Relaxed surfaces of AgPNa2 (P63/mmc)

Miller indices refer to the conventional cell with roughly a = 4.7 Å, c = 8.7 Å. A slab's termination, or an adsorbate's site, needn't be the most stable one. Unless it was free, the lattice is the bulk crystal's, which may come from another functional.

A (0001) slab (4 Ag, 8 Na and 4 P atoms), relaxed in r2SCAN:
16
Lattice="4.5513 0 0 -2.2756 3.9415 0 0 0 31.3084" pbc="T T F"
Na 2.276 1.314 7.431
Ag 0 0 8.915
P 0 2.628 8.885
Na 2.276 1.314 10.412
Na 0 2.628 11.903
Ag 0 0 13.405
P 2.276 1.314 13.407
Na 0 2.628 14.905
Na 2.276 1.314 16.404
Ag 0 0 17.903
P 0 2.628 17.901
Na 2.276 1.314 19.405
Na 0 2.628 20.897
Ag 0 0 22.394
P 2.276 1.314 22.424
Na 0 2.628 23.878
